Relaxed crystal structures

Li4Ta3NbO12 (R3), relaxed in r2SCANh:
{"group": "R3", "cell": {"a": 5.123, "c": 27.574}, "sites": [["Li", "3a", 0, 0, 0], ["Li", "3a", 0, 0, 0.2488], ["Li", "3a", 0, 0, 0.4986], ["Li", "3a", 0, 0, 0.7481], ["Ta", "3a", 0, 0, 0.1404], ["Ta", "3a", 0, 0, 0.3904], ["Ta", "3a", 0, 0, 0.8904], ["Nb", "3a", 0, 0, 0.6401], ["O", "9b", 0.0462, 0.7023, 0.3569], ["O", "9b", 0.0471, 0.3443, 0.1069], ["O", "9b", 0.0471, 0.3438, 0.6068], ["O", "9b", 0.0472, 0.7027, 0.8569]]}

Ba3MgTa2O9 (P-3m1), relaxed in r2SCANh:
{"group": "P-3m1", "cell": {"a": 5.769, "c": 7.09}, "sites": [["Ba", "1a", 0, 0, 0], ["Ba", "2d", "1/3", "2/3", 0.3367], ["Mg", "1b", 0, 0, 0.5], ["Ta", "2d", "1/3", "2/3", 0.8231], ["O", "3e", 0.5, 0, 0], ["O", "6i", 0.172, 0.828, 0.6754]]}

Ca2InTaO6 (P21/c), relaxed in r2SCANh:
{"group": "P2_1/c", "cell": {"a": 5.505, "b": 5.704, "c": 9.616, "beta": 124.75}, "sites": [["Ca", "4e", 0.2333, 0.0539, 0.7474], ["In", "2a", 0, 0, 0], ["Ta", "2d", 0.5, 0, 0.5], ["O", "4e", 0.1576, 0.1901, 0.4492], ["O", "4e", 0.255, 0.7127, 0.441], ["O", "4e", 0.3656, 0.0401, 0.261]]}

K3Ta3O6(BO3)2 (P-62m), relaxed in r2SCANh:
{"group": "P-62m", "cell": {"a": 8.784, "c": 3.893}, "sites": [["K", "3f", 0.4047, 0, 0], ["Ta", "3g", 0.7538, 0, 0.5], ["B", "2d", "1/3", "2/3", 0.5], ["O", "3f", 0.7359, 0, 0], ["O", "3g", 0.1802, 0, 0.5], ["O", "6k", 0.188, 0.6848, 0.5]]}

Sr2AlTaO6 (Fm-3m), relaxed in r2SCANh:
{"group": "Fm-3m", "cell": {"a": 7.771}, "sites": [["Sr", "8c", 0.25, 0.25, 0.25], ["Al", "4a", 0, 0, 0], ["Ta", "4b", 0.5, 0.5, 0.5], ["O", "24e", 0.2459, 0, 0]]}

Ca2AlTaO6 (P21/c), relaxed in r2SCANh:
{"group": "P2_1/n", "cell": {"a": 5.352, "b": 5.411, "c": 7.595, "beta": 89.87}, "sites": [["Ca", "4e", 0.9927, 0.0352, 0.249], ["Al", "2c", 0, 0.5, 0], ["Ta", "2b", 0.5, 0, 0], ["O", "4e", 0.7174, 0.2906, 0.0374], ["O", "4e", 0.7918, 0.7824, 0.0368], ["O", "4e", 0.0712, 0.484, 0.2452]]}
